Relaxed structures from a DFT study of interstitial Al at the Si core of the basal 90° Shockley partial in SiC (P63mc)

They can include metastable forms and reference structures, such as a clean host or a free molecule. Learned potentials proposed many of the starting structures, and made any amorphous part.

The defect in the perfect supercell (AlC448Si448, net moment 1 μB), relaxed in r2SCAN:
897
Lattice="18.6574 -20.1532 -1.5388 18.6574 20.1532 1.5388 0 0 12.3107" pbc="T T T"
Si 17.74 -17.647 0.028
C 17.763 -15.748 -0.001
Si 15.982 -15.114 0.002
Si 21.336 -15.085 0.019
C 15.99 -13.225 0.001
C 21.326 -13.208 0.004
Si 14.21 -12.593 0.001
Si 19.546 -12.584 0.004
Si 24.881 -12.593 0
C 14.214 -10.7 0
C 19.546 -10.694 0.001
C 24.878 -10.699 0
Si 10.66 -10.077 0.001
Si 15.99 -10.073 0.001
Si 21.324 -10.071 0.001
Si 26.655 -10.076 0
C 10.662 -8.189 0
C 15.992 -8.186 0
C 21.323 -8.185 0
C 26.653 -8.188 0
Si 7.11 -7.562 0
Si 12.438 -7.557 0.001
Si 17.768 -7.555 0
Si 23.1 -7.555 0
Si 28.43 -7.558 0
C 7.111 -5.668 -0.001
C 12.44 -5.663 0
C 17.769 -5.661 0
C 23.099 -5.661 0
C 28.428 -5.664 0
Si 5.337 -5.049 0.001
Si 10.664 -5.04 0
Si 15.993 -5.038 0
Si 21.322 -5.037 0
Si 26.652 -5.039 0
Si 31.98 -5.043 0.001
C 5.34 -3.161 0.001
C 10.665 -3.152 0
C 15.994 -3.15 0
C 26.651 -3.151 0.001
C 31.979 -3.153 0.002
C 21.322 -3.15 0
Si 3.569 -2.546 0.015
Si 8.89 -2.521 0
Si 14.217 -2.519 0
Si 19.546 -2.518 0
Si 24.874 -2.519 0
Si 30.201 -2.52 0.002
C 3.593 -0.654 0.038
C 8.893 -0.626 0
C 14.219 -0.625 0
C 19.546 -0.625 0
C 24.873 -0.625 0.001
C 30.199 -0.626 0.003
C 35.491 -0.648 0.008
Si 5.363 0.001 0.006
Si 10.669 -0.001 0
Si 15.994 -0.001 0
Si 21.322 -0.001 0
Si 26.649 -0.001 0.001
Si 31.971 0.001 0.004
Si 37.226 -0.08 0.164
C 18.663 -18.264 1.543
C 15.097 -15.739 1.54
C 20.434 -15.732 1.538
Si 18.654 -15.112 1.541
C 13.323 -13.226 1.54
C 18.656 -13.224 1.538
C 23.991 -13.223 1.539
Si 16.878 -12.592 1.54
Si 22.217 -12.583 1.543
C 11.549 -10.701 1.539
C 16.88 -10.698 1.539
C 22.214 -10.693 1.541
Si 13.325 -10.076 1.54
Si 18.657 -10.072 1.54
Si 23.991 -10.072 1.539
C 7.997 -8.191 1.539
C 13.327 -8.188 1.539
C 18.657 -8.185 1.539
C 23.989 -8.186 1.539
C 29.318 -8.19 1.539
Si 9.774 -7.559 1.539
Si 15.103 -7.556 1.539
Si 20.434 -7.554 1.539
Si 25.765 -7.556 1.539
C 9.775 -5.665 1.539
C 15.104 -5.662 1.539
C 20.434 -5.661 1.539
C 25.764 -5.662 1.539
C 31.093 -5.665 1.539
Si 8 -5.042 1.539
Si 13.328 -5.039 1.539
Si 18.657 -5.037 1.539
Si 23.987 -5.038 1.539
Si 29.316 -5.04 1.539
C 8.002 -3.154 1.539
C 13.329 -3.151 1.539
C 23.986 -3.15 1.539
C 29.315 -3.152 1.54
C 18.658 -3.15 1.539
Si 6.229 -2.522 1.541
Si 11.554 -2.52 1.539
Si 16.882 -2.519 1.539
Si 22.21 -2.519 1.539
Si 27.538 -2.519 1.54
Si 32.863 -2.521 1.542
C 6.237 -0.628 1.545
C 11.556 -0.626 1.538
C 16.882 -0.625 1.539
C 22.209 -0.625 1.539
C 27.536 -0.625 1.54
C 32.858 -0.626 1.546
Si 2.676 -0.003 1.546
Si 8.011 -0.001 1.542
Si 13.332 -0.001 1.538
Si 18.658 -0.001 1.539
Si 23.985 -0.001 1.54
Si 29.311 -0.001 1.542
C 8.008 1.887 1.539
C 13.332 1.887 1.538
C 18.658 1.887 1.539
C 23.984 1.887 1.54
C 29.308 1.888 1.542
C 34.63 1.888 1.542
Si 9.783 2.517 1.538
Si 15.107 2.518 1.538
Si 20.434 2.518 1.539
Si 25.76 2.518 1.54
Si 31.083 2.519 1.545
C 4.445 4.421 1.539
C 9.777 4.413 1.538
C 15.105 4.413 1.538
C 20.434 4.412 1.539
C 25.761 4.413 1.54
C 31.088 4.414 1.541
Si 8.001 5.038 1.538
Si 13.329 5.036 1.538
Si 18.657 5.036 1.539
Si 23.985 5.036 1.539
Si 29.311 5.037 1.54
C 7.998 6.927 1.538
C 13.328 6.925 1.538
C 18.657 6.924 1.539
C 23.986 6.925 1.539
C 29.315 6.926 1.54
Si 11.551 7.556 1.538
Si 16.881 7.555 1.539
Si 22.21 7.555 1.539
Si 27.538 7.557 1.54
C 16.881 9.449 1.539
C 22.211 9.449 1.539
C 11.55 9.451 1.539
C 27.541 9.451 1.54
Si 13.326 10.073 1.539
Si 18.657 10.071 1.539
Si 23.988 10.072 1.539
C 13.325 11.961 1.539
C 18.657 11.961 1.539
C 23.989 11.961 1.538
Si 15.101 12.589 1.54
Si 20.434 12.589 1.538
C 15.099 14.483 1.54
C 20.433 14.486 1.538
Si 18.655 15.104 1.538
C 18.655 17.007 1.54
Si 16.86 17.609 1.541
Si 20.437 -17.626 1.562
C 0.91 -0.653 1.582
Si 34.629 0.002 1.558
C 2.691 1.891 1.569
Si 4.473 2.527 1.551
Si 17.767 -17.629 3.08
C 17.763 -15.736 3.077
Si 15.985 -15.112 3.078
Si 21.328 -15.109 3.076
C 15.99 -13.224 3.078
C 21.325 -13.221 3.077
Si 14.211 -12.594 3.078
Si 19.546 -12.592 3.078
Si 24.882 -12.592 3.077
C 14.214 -10.7 3.078
C 19.546 -10.698 3.078
C 24.879 -10.698 3.078
Si 10.66 -10.078 3.078
Si 15.991 -10.075 3.078
Si 21.324 -10.07 3.078
Si 26.656 -10.076 3.078
C 10.662 -8.19 3.078
C 15.992 -8.187 3.078
C 21.322 -8.184 3.078
C 26.653 -8.188 3.078
Si 7.109 -7.561 3.078
Si 12.438 -7.558 3.078
Si 17.768 -7.555 3.078
Si 23.1 -7.555 3.078
Si 28.43 -7.558 3.078
C 7.11 -5.666 3.077
C 12.44 -5.663 3.078
C 17.769 -5.661 3.077
C 23.099 -5.661 3.078
C 28.428 -5.664 3.078
Si 5.334 -5.044 3.078
Si 10.664 -5.04 3.078
Si 15.992 -5.038 3.077
Si 21.322 -5.037 3.078
Si 26.652 -5.039 3.078
Si 31.98 -5.042 3.078
C 5.335 -3.154 3.077
C 10.666 -3.152 3.077
C 15.994 -3.15 3.078
C 26.651 -3.151 3.078
C 31.979 -3.153 3.08
C 21.322 -3.15 3.078
Si 3.561 -2.523 3.08
Si 8.891 -2.521 3.078
Si 14.218 -2.519 3.077
Si 19.546 -2.519 3.078
Si 24.874 -2.519 3.078
Si 30.201 -2.52 3.079
C 3.563 -0.627 3.079
C 8.896 -0.627 3.079
C 14.219 -0.625 3.077
C 19.546 -0.625 3.078
C 24.872 -0.625 3.079
C 30.198 -0.626 3.081
C 35.535 -0.629 3.083
Si 5.343 -0.001 3.081
Si 10.67 -0.001 3.078
Si 15.995 -0.001 3.078
Si 21.321 -0.001 3.078
Si 26.648 -0.001 3.079
Si 31.972 0.001 3.084
Si 37.309 0.002 3.094
C 5.348 1.887 3.08
C 10.671 1.887 3.077
C 15.995 1.887 3.077
C 21.321 1.887 3.078
C 26.646 1.888 3.079
C 31.972 1.888 3.082
Si 7.122 2.517 3.077
Si 12.445 2.518 3.077
Si 17.77 2.518 3.078
Si 23.097 2.518 3.078
Si 28.421 2.518 3.08
Si 33.745 2.52 3.083
C 7.113 4.414 3.077
C 12.442 4.413 3.077
C 17.77 4.412 3.077
C 23.097 4.412 3.078
C 28.424 4.413 3.079
Si 5.339 5.041 3.08
Si 10.665 5.037 3.077
Si 15.993 5.036 3.077
Si 21.321 5.035 3.078
Si 26.649 5.036 3.079
Si 31.976 5.038 3.079
C 10.663 6.926 3.077
C 15.992 6.924 3.077
C 21.322 6.924 3.078
C 26.651 6.925 3.078
Si 8.888 7.558 3.077
Si 14.216 7.555 3.077
Si 19.545 7.554 3.078
Si 24.874 7.555 3.078
Si 30.203 7.558 3.079
C 14.215 9.45 3.078
C 19.546 9.449 3.078
C 24.876 9.45 3.078
C 8.886 9.452 3.078
Si 10.662 10.075 3.078
Si 15.992 10.072 3.078
Si 21.323 10.071 3.078
Si 26.653 10.074 3.078
C 15.992 11.961 3.078
C 21.323 11.961 3.078
Si 12.437 12.593 3.078
Si 17.768 12.589 3.078
Si 23.102 12.588 3.078
C 17.767 14.487 3.077
C 23.103 14.482 3.078
Si 15.986 15.105 3.08
Si 21.326 15.096 3.081
C 15.985 16.994 3.082
C 21.328 16.985 3.083
Si 19.555 17.607 3.093
Si 18.654 -20.151 4.604
C 18.664 -18.265 4.615
Si 20.437 -17.63 4.592
C 15.097 -15.738 4.616
C 20.434 -15.734 4.613
Si 18.655 -15.113 4.613
C 13.323 -13.226 4.617
C 18.656 -13.225 4.618
C 23.991 -13.223 4.614
Si 16.878 -12.592 4.616
Si 22.217 -12.583 4.611
C 11.549 -10.701 4.617
C 16.88 -10.699 4.617
C 22.214 -10.693 4.615
Si 13.325 -10.076 4.617
Si 18.657 -10.072 4.616
Si 23.991 -10.072 4.616
C 7.997 -8.191 4.616
C 13.327 -8.188 4.617
C 18.657 -8.185 4.616
C 23.989 -8.186 4.617
C 29.318 -8.19 4.617
Si 9.774 -7.559 4.616
Si 15.103 -7.556 4.616
Si 20.434 -7.554 4.616
Si 25.765 -7.556 4.617
C 9.775 -5.665 4.616
C 15.104 -5.662 4.616
C 20.434 -5.661 4.616
C 25.764 -5.662 4.617
C 31.093 -5.666 4.617
Si 7.999 -5.042 4.616
Si 13.328 -5.039 4.616
Si 18.657 -5.037 4.616
Si 23.987 -5.038 4.617
Si 29.316 -5.04 4.617
C 8.001 -3.153 4.616
C 13.33 -3.151 4.616
C 23.986 -3.15 4.617
C 29.314 -3.152 4.617
C 18.658 -3.15 4.617
Si 6.227 -2.521 4.616
Si 11.554 -2.519 4.616
Si 16.882 -2.519 4.616
Si 22.21 -2.519 4.617
Si 27.537 -2.519 4.617
Si 32.867 -2.521 4.618
C 0.894 -0.628 4.618
C 6.231 -0.628 4.616
C 11.558 -0.625 4.616
C 16.882 -0.625 4.617
C 22.209 -0.625 4.617
C 27.535 -0.625 4.618
C 32.867 -0.626 4.619
Si 2.675 0 4.617
Si 8.008 -0.001 4.616
Si 13.332 -0.001 4.616
Si 18.658 -0.001 4.617
Si 23.985 -0.001 4.617
Si 29.31 0 4.618
Si 34.641 -0.001 4.619
C 2.677 1.886 4.615
C 8.01 1.887 4.615
C 13.333 1.887 4.616
C 18.658 1.887 4.617
C 23.984 1.887 4.617
C 29.308 1.888 4.619
C 34.645 1.889 4.619
Si 4.455 2.514 4.614
Si 9.784 2.518 4.615
Si 15.108 2.518 4.616
Si 20.434 2.518 4.617
Si 25.759 2.518 4.618
Si 31.084 2.517 4.619
C 4.445 4.413 4.614
C 9.778 4.413 4.615
C 15.106 4.413 4.616
C 20.434 4.412 4.617
C 25.761 4.413 4.617
C 31.089 4.413 4.617
Si 8.003 5.038 4.615
Si 13.329 5.036 4.616
Si 18.657 5.035 4.616
Si 23.985 5.036 4.617
Si 29.312 5.037 4.617
C 7.999 6.927 4.616
C 13.328 6.925 4.616
C 18.657 6.924 4.617
C 23.986 6.925 4.617
C 29.316 6.926 4.617
Si 11.552 7.556 4.616
Si 16.881 7.554 4.617
Si 22.21 7.554 4.617
Si 27.539 7.556 4.617
C 16.88 9.449 4.617
C 22.211 9.449 4.617
C 11.55 9.451 4.617
C 27.541 9.451 4.617
Si 13.327 10.073 4.617
Si 18.657 10.071 4.617
Si 23.988 10.072 4.617
C 13.325 11.962 4.617
C 18.657 11.96 4.616
C 23.989 11.96 4.617
Si 15.101 12.59 4.617
Si 20.434 12.587 4.618
C 15.1 14.484 4.617
C 20.433 14.482 4.618
Si 18.655 15.102 4.619
C 18.654 16.991 4.621
Si 16.877 17.628 4.62
Si 17.746 -17.649 6.128
Si 21.336 -15.084 6.132
C 21.327 -13.207 6.15
C 5.348 1.887 6.15
Si 5.339 5.041 6.15
C 17.764 -15.75 6.155
Si 15.982 -15.114 6.153
C 15.99 -13.225 6.156
Si 14.21 -12.594 6.155
Si 19.546 -12.584 6.151
Si 24.881 -12.593 6.154
C 14.214 -10.7 6.156
C 19.546 -10.694 6.155
C 24.877 -10.699 6.155
Si 10.66 -10.077 6.155
Si 15.99 -10.073 6.155
Si 21.324 -10.071 6.154
Si 26.655 -10.076 6.155
C 10.662 -8.189 6.155
C 15.992 -8.186 6.155
C 21.323 -8.185 6.155
C 26.653 -8.188 6.155
Si 7.109 -7.561 6.155
Si 12.438 -7.557 6.155
Si 17.768 -7.555 6.155
Si 23.1 -7.555 6.155
Si 28.43 -7.558 6.155
C 7.11 -5.666 6.155
C 12.44 -5.663 6.155
C 17.769 -5.661 6.155
C 23.099 -5.661 6.155
C 28.428 -5.664 6.156
Si 5.334 -5.044 6.154
Si 10.664 -5.04 6.155
Si 15.993 -5.038 6.155
Si 21.322 -5.037 6.155
Si 26.651 -5.039 6.155
Si 31.98 -5.043 6.155
C 5.336 -3.155 6.154
C 10.666 -3.152 6.155
C 15.994 -3.15 6.155
C 26.65 -3.151 6.156
C 31.979 -3.153 6.155
C 21.322 -3.15 6.155
Si 3.562 -2.525 6.152
Si 8.891 -2.52 6.154
Si 14.218 -2.519 6.155
Si 19.546 -2.518 6.155
Si 24.874 -2.519 6.156
Si 30.201 -2.52 6.156
C 3.566 -0.628 6.154
C 8.896 -0.626 6.153
C 14.219 -0.625 6.155
C 19.546 -0.625 6.156
C 24.872 -0.625 6.156
C 30.198 -0.625 6.156
C 35.535 -0.628 6.155
Si 5.344 0 6.151
Si 10.67 -0.001 6.154
Si 15.995 -0.001 6.155
Si 21.321 -0.001 6.156
Si 26.648 -0.001 6.156
Si 31.972 0 6.153
C 10.671 1.887 6.154
C 15.995 1.887 6.155
C 21.321 1.887 6.156
C 26.646 1.888 6.156
C 31.974 1.888 6.156
Si 7.122 2.518 6.153
Si 12.445 2.518 6.154
Si 17.77 2.518 6.155
Si 23.097 2.518 6.156
Si 28.421 2.518 6.156
Si 33.748 2.522 6.155
C 7.113 4.414 6.153
C 12.442 4.413 6.155
C 17.77 4.412 6.155
C 23.097 4.413 6.156
C 28.424 4.413 6.156
Si 10.666 5.037 6.154
Si 15.993 5.036 6.155
Si 21.321 5.036 6.155
Si 26.648 5.036 6.156
Si 31.976 5.039 6.155
C 10.664 6.926 6.155
C 15.992 6.924 6.155
C 21.322 6.924 6.155
C 26.651 6.925 6.156
Si 8.888 7.558 6.155
Si 14.216 7.555 6.155
Si 19.545 7.554 6.155
Si 24.875 7.555 6.156
Si 30.203 7.558 6.156
C 14.215 9.449 6.155
C 19.546 9.449 6.155
C 24.876 9.449 6.156
C 8.886 9.452 6.155
Si 10.662 10.075 6.155
Si 15.991 10.071 6.155
Si 21.323 10.071 6.156
Si 26.653 10.074 6.156
C 15.991 11.959 6.155
C 21.324 11.959 6.155
Si 12.437 12.593 6.155
Si 17.767 12.587 6.155
Si 23.1 12.59 6.155
C 17.765 14.481 6.155
C 23.1 14.486 6.155
Si 15.988 15.107 6.155
Si 21.323 15.107 6.155
C 15.988 16.996 6.156
C 21.324 16.998 6.155
Si 19.548 17.63 6.155
Si 20.519 -17.524 7.592
C 18.649 -18.275 7.686
C 15.093 -15.734 7.694
C 20.436 -15.692 7.68
Si 18.646 -15.092 7.68
C 13.321 -13.224 7.695
C 18.655 -13.214 7.691
C 23.99 -13.225 7.694
Si 16.874 -12.584 7.692
Si 22.217 -12.585 7.692
C 11.548 -10.7 7.694
C 16.879 -10.694 7.694
C 22.213 -10.695 7.694
Si 13.324 -10.074 7.694
Si 18.657 -10.071 7.694
Si 23.991 -10.073 7.694
C 7.997 -8.191 7.694
C 13.326 -8.187 7.694
C 18.657 -8.185 7.694
C 23.988 -8.186 7.694
C 29.318 -8.19 7.694
Si 9.774 -7.559 7.694
Si 15.103 -7.555 7.694
Si 20.434 -7.554 7.694
Si 25.765 -7.556 7.694
C 9.775 -5.665 7.694
C 15.104 -5.662 7.694
C 20.434 -5.661 7.694
C 25.764 -5.662 7.694
C 31.093 -5.665 7.694
Si 8 -5.042 7.693
Si 13.328 -5.039 7.694
Si 18.657 -5.037 7.694
Si 23.987 -5.038 7.694
Si 29.316 -5.04 7.694
C 8.002 -3.154 7.693
C 13.329 -3.151 7.694
C 23.986 -3.15 7.695
C 29.315 -3.152 7.695
C 18.658 -3.15 7.694
Si 6.229 -2.522 7.69
Si 11.554 -2.52 7.694
Si 16.881 -2.519 7.694
Si 22.21 -2.519 7.694
Si 27.538 -2.519 7.695
Si 32.863 -2.521 7.693
C 0.912 -0.652 7.657
C 6.237 -0.628 7.688
C 11.556 -0.626 7.694
C 16.882 -0.625 7.694
C 22.209 -0.625 7.695
C 27.536 -0.625 7.695
C 32.858 -0.625 7.692
Si 2.679 -0.005 7.682
Si 8.011 -0.001 7.69
Si 13.332 -0.001 7.694
Si 18.658 -0.001 7.694
Si 23.985 -0.001 7.695
Si 29.311 -0.001 7.695
Si 34.629 0.002 7.682
C 2.691 1.888 7.663
C 8.01 1.887 7.691
C 13.332 1.887 7.694
C 18.658 1.887 7.694
C 23.984 1.887 7.695
C 29.309 1.888 7.694
C 34.634 1.889 7.698
Si 4.473 2.526 7.681
Si 9.784 2.517 7.692
Si 15.107 2.518 7.694
Si 20.434 2.518 7.694
Si 25.76 2.518 7.695
Si 31.083 2.519 7.693
C 4.445 4.42 7.689
C 9.777 4.413 7.693
C 15.106 4.413 7.694
C 20.434 4.412 7.694
C 25.761 4.413 7.695
C 31.088 4.415 7.694
Si 8.002 5.038 7.692
Si 13.329 5.036 7.694
Si 18.657 5.036 7.694
Si 23.985 5.036 7.695
Si 29.311 5.038 7.694
C 7.999 6.927 7.693
C 13.328 6.925 7.694
C 18.657 6.924 7.694
C 23.986 6.924 7.694
C 29.315 6.926 7.694
Si 11.551 7.556 7.694
Si 16.881 7.554 7.694
Si 22.21 7.554 7.694
Si 27.538 7.557 7.694
C 16.88 9.449 7.694
C 22.211 9.449 7.695
C 11.55 9.451 7.694
C 27.541 9.451 7.694
Si 13.326 10.073 7.694
Si 18.657 10.071 7.695
Si 23.988 10.072 7.694
C 13.325 11.962 7.694
C 18.657 11.959 7.694
C 23.989 11.96 7.694
Si 15.101 12.59 7.694
Si 20.434 12.587 7.693
C 15.1 14.484 7.693
C 20.433 14.482 7.692
Si 18.655 15.103 7.691
C 18.654 16.992 7.69
Si 16.876 17.628 7.692
Si 37.224 -0.088 9.077
Al 19.553 -18.894 9.24
Si 17.632 -17.522 9.248
C 17.749 -15.69 9.231
Si 15.958 -15.083 9.233
Si 21.336 -15.095 9.232
C 15.982 -13.207 9.233
C 21.326 -13.216 9.233
Si 14.204 -12.585 9.234
Si 19.545 -12.587 9.233
Si 24.88 -12.593 9.232
C 14.211 -10.694 9.234
C 19.546 -10.696 9.233
C 24.878 -10.699 9.233
Si 10.66 -10.077 9.233
Si 15.989 -10.072 9.233
Si 21.324 -10.071 9.233
Si 26.655 -10.076 9.233
C 10.662 -8.189 9.233
C 15.991 -8.185 9.233
C 21.322 -8.185 9.233
C 26.653 -8.188 9.233
Si 7.11 -7.562 9.233
Si 12.438 -7.557 9.233
Si 17.768 -7.554 9.233
Si 23.1 -7.555 9.233
Si 28.43 -7.558 9.233
C 7.111 -5.668 9.233
C 12.44 -5.663 9.233
C 17.769 -5.661 9.233
C 23.099 -5.661 9.233
C 28.428 -5.664 9.233
Si 5.337 -5.049 9.231
Si 10.664 -5.04 9.233
Si 15.992 -5.038 9.233
Si 21.322 -5.037 9.233
Si 26.652 -5.039 9.233
Si 31.98 -5.043 9.233
C 5.34 -3.16 9.231
C 10.665 -3.152 9.233
C 15.993 -3.15 9.233
C 26.651 -3.151 9.234
C 31.979 -3.153 9.233
C 21.322 -3.15 9.233
Si 3.568 -2.545 9.218
Si 8.89 -2.521 9.232
Si 14.217 -2.519 9.233
Si 19.546 -2.519 9.233
Si 24.874 -2.519 9.233
Si 30.201 -2.52 9.233
C 3.59 -0.651 9.199
C 8.893 -0.627 9.232
C 14.219 -0.625 9.233
C 19.546 -0.625 9.233
C 24.873 -0.625 9.234
C 30.199 -0.626 9.234
C 35.491 -0.65 9.231
Si 5.364 0.001 9.227
Si 10.669 -0.001 9.232
Si 15.994 -0.001 9.233
Si 21.322 -0.001 9.233
Si 26.649 -0.001 9.234
Si 31.972 0.001 9.234
C 5.348 1.887 9.222
C 10.669 1.887 9.232
C 15.995 1.887 9.233
C 21.321 1.887 9.233
C 26.647 1.888 9.234
C 31.964 1.888 9.233
Si 7.124 2.519 9.227
Si 12.444 2.518 9.232
Si 17.77 2.518 9.233
Si 23.097 2.518 9.234
Si 28.422 2.518 9.234
Si 33.727 2.523 9.222
C 7.112 4.414 9.231
C 12.441 4.413 9.232
C 17.77 4.412 9.233
C 23.098 4.412 9.233
C 28.425 4.414 9.233
Si 5.337 5.039 9.229
Si 10.665 5.037 9.232
Si 15.993 5.036 9.233
Si 21.322 5.035 9.233
Si 26.649 5.036 9.233
Si 31.971 5.041 9.232
C 10.663 6.926 9.232
C 15.992 6.924 9.233
C 21.322 6.924 9.233
C 26.651 6.925 9.233
Si 8.887 7.558 9.232
Si 14.216 7.555 9.233
Si 19.545 7.554 9.233
Si 24.874 7.555 9.233
Si 30.201 7.559 9.233
C 14.215 9.45 9.233
C 19.546 9.449 9.233
C 24.876 9.45 9.233
C 8.885 9.452 9.233
Si 10.662 10.075 9.233
Si 15.992 10.072 9.233
Si 21.323 10.071 9.233
Si 26.653 10.074 9.233
C 15.991 11.96 9.233
C 21.323 11.96 9.233
Si 12.437 12.593 9.233
Si 17.768 12.588 9.233
Si 23.102 12.588 9.232
C 17.766 14.486 9.232
C 23.103 14.482 9.232
Si 15.986 15.105 9.23
Si 21.326 15.096 9.229
C 15.985 16.994 9.23
C 21.328 16.985 9.227
Si 19.555 17.606 9.219
C 18.638 -18.27 10.788
C 15.093 -15.733 10.772
C 20.437 -15.698 10.782
Si 18.646 -15.094 10.783
C 13.321 -13.223 10.773
C 18.655 -13.216 10.775
C 23.99 -13.224 10.77
Si 16.874 -12.585 10.775
Si 22.217 -12.584 10.773
C 11.548 -10.7 10.773
C 16.88 -10.695 10.773
C 22.213 -10.695 10.772
Si 13.324 -10.074 10.773
Si 18.657 -10.071 10.773
Si 23.991 -10.073 10.772
C 7.997 -8.192 10.772
C 13.326 -8.187 10.773
C 18.657 -8.185 10.772
C 23.988 -8.186 10.772
C 29.318 -8.19 10.772
Si 9.774 -7.559 10.772
Si 15.103 -7.555 10.772
Si 20.434 -7.554 10.772
Si 25.765 -7.556 10.772
C 9.776 -5.665 10.771
C 15.104 -5.662 10.772
C 20.434 -5.661 10.772
C 25.764 -5.662 10.772
C 31.093 -5.665 10.772
Si 8 -5.044 10.771
Si 13.328 -5.039 10.772
Si 18.657 -5.037 10.772
Si 23.987 -5.038 10.772
Si 29.316 -5.04 10.772
C 8.002 -3.155 10.771
C 13.329 -3.151 10.772
C 23.986 -3.15 10.772
C 29.315 -3.151 10.773
C 18.658 -3.15 10.772
Si 6.228 -2.525 10.772
Si 11.553 -2.52 10.771
Si 16.881 -2.519 10.772
Si 22.21 -2.519 10.772
Si 27.538 -2.519 10.773
Si 32.862 -2.523 10.773
C 0.887 -0.624 10.767
C 6.232 -0.63 10.772
C 11.555 -0.626 10.771
C 16.882 -0.625 10.772
C 22.209 -0.625 10.772
C 27.536 -0.625 10.773
C 32.861 -0.625 10.775
Si 2.858 -0.079 10.777
Si 8.009 -0.002 10.771
Si 13.331 -0.001 10.771
Si 18.658 -0.001 10.772
Si 23.985 -0.001 10.773
Si 29.312 0 10.774
Si 34.627 -0.004 10.773
C 2.698 1.882 10.765
C 8.005 1.888 10.771
C 13.332 1.887 10.771
C 18.658 1.887 10.772
C 23.985 1.887 10.773
C 29.308 1.888 10.774
C 34.602 1.889 10.773
Si 4.486 2.507 10.765
Si 9.782 2.518 10.771
Si 15.107 2.518 10.771
Si 20.434 2.518 10.772
Si 25.761 2.518 10.773
Si 31.081 2.517 10.774
C 4.442 4.405 10.77
C 9.777 4.413 10.771
C 15.105 4.412 10.771
C 20.434 4.412 10.772
C 25.761 4.413 10.773
C 31.088 4.414 10.772
Si 8.001 5.038 10.77
Si 13.329 5.036 10.771
Si 18.657 5.036 10.772
Si 23.985 5.036 10.772
Si 29.311 5.037 10.773
C 7.998 6.927 10.771
C 13.328 6.925 10.771
C 18.657 6.924 10.772
C 23.986 6.925 10.772
C 29.315 6.926 10.773
Si 11.551 7.556 10.771
Si 16.881 7.554 10.772
Si 22.21 7.555 10.772
Si 27.538 7.556 10.772
C 16.881 9.449 10.772
C 22.211 9.449 10.772
C 11.55 9.451 10.772
C 27.541 9.451 10.772
Si 13.326 10.073 10.772
Si 18.657 10.071 10.772
Si 23.988 10.072 10.773
C 13.325 11.962 10.772
C 18.657 11.961 10.772
C 23.989 11.961 10.772
Si 15.101 12.589 10.771
Si 20.434 12.588 10.772
C 15.099 14.483 10.77
C 20.434 14.486 10.771
Si 18.655 15.102 10.771
C 18.655 17.004 10.77
Si 16.86 17.607 10.772
Si 20.503 -17.535 10.876
C 5.344 1.888 12.317
C 10.669 1.887 12.31
C 15.995 1.887 12.31
C 21.321 1.887 12.311
C 26.647 1.888 12.312
C 31.965 1.888 12.316
Si 7.123 2.52 12.313
Si 12.444 2.518 12.31
Si 17.77 2.518 12.311
Si 23.097 2.518 12.311
Si 28.422 2.518 12.313
Si 33.729 2.526 12.326
C 7.111 4.415 12.309
C 12.441 4.413 12.31
C 17.77 4.412 12.31
C 23.098 4.413 12.311
C 28.425 4.413 12.312
Si 5.337 5.04 12.311
Si 10.665 5.037 12.31
Si 15.993 5.036 12.31
Si 21.321 5.036 12.311
Si 26.649 5.036 12.311
Si 31.97 5.041 12.313
C 10.663 6.926 12.31
C 15.992 6.924 12.311
C 21.322 6.924 12.311
C 26.651 6.925 12.311
Si 8.887 7.558 12.31
Si 14.216 7.555 12.31
Si 19.545 7.554 12.311
Si 24.875 7.555 12.311
Si 30.201 7.559 12.312
C 14.215 9.45 12.311
C 19.546 9.449 12.311
C 24.876 9.45 12.311
C 8.885 9.452 12.311
Si 10.662 10.075 12.311
Si 15.992 10.072 12.311
Si 21.323 10.071 12.311
Si 26.653 10.073 12.311
C 15.991 11.961 12.311
C 21.323 11.961 12.311
Si 12.437 12.593 12.311
Si 17.768 12.589 12.311
Si 23.1 12.59 12.31
C 17.766 14.486 12.31
C 23.1 14.488 12.31
Si 15.984 15.098 12.311
Si 21.323 15.105 12.31
C 15.982 16.986 12.312
C 21.326 17.008 12.31
Si 19.545 17.611 12.309
